Relaxed structures: Fm-3m BaSe(100) on Fm-3m PbTe(100)

1 cell of BaSe(100) on 1 of PbTe(100), with [01-1] along [011]; the film is strained by −1.5% and −1.5% in the plane and +0.8% along its normal. The learned potential PET-MAD placed the film on the substrate, for up to three pairs of terminations. DFT then relaxed up to 6 Å on each side of the interface, with the rest of the substrate held and the rest of the film rigid, and the same atoms of each slab alone.

The interface (6 Ba, 7 Pb, 6 Se and 7 Te atoms), relaxed in r2SCAN+rVV10:
26
Lattice="4.6017 0 0 0 4.6017 0 0 0 53.76" pbc="T T F"
Te 2.296 2.303 7.186
Pb 4.596 0.011 7.336
Pb 2.304 2.302 10.308
Te 0 4.597 10.407
Pb 0 0 13.7
Te 2.301 2.301 13.7
Te 0 0 16.954
Pb 2.301 2.301 16.954
Pb 0 0 20.208
Te 2.301 2.301 20.208
Pb 2.301 2.301 23.424
Te 4.598 4.6 23.481
Te 2.293 2.296 26.619
Pb 4.59 0.001 26.761
Ba 2.283 2.298 30.029
Se 4.584 4.599 29.995
Se 2.284 2.297 33.339
Ba 4.585 4.598 33.323
Ba 2.281 2.293 36.647
Se 4.582 4.594 36.647
Se 2.281 2.293 39.977
Ba 4.582 4.594 39.977
Ba 2.284 2.299 43.31
Se 4.585 4.601 43.306
Se 2.284 2.299 46.581
Ba 4.585 4.598 46.562

The strained slab of Fm-3m BaSe(100) alone (6 Ba and 6 Se atoms), relaxed in r2SCAN+rVV10:
12
Lattice="4.6017 0 0 0 4.6017 0 0 0 30.24" pbc="T T F"
Ba 2.28 2.292 6.871
Se 4.581 4.594 6.851
Se 2.278 2.294 10.126
Ba 4.579 4.593 10.121
Ba 2.277 2.288 13.455
Se 4.578 4.588 13.455
Se 2.277 2.288 16.784
Ba 4.578 4.588 16.784
Ba 2.28 2.293 20.118
Se 4.581 4.596 20.113
Se 2.28 2.293 23.389
Ba 4.58 4.593 23.369
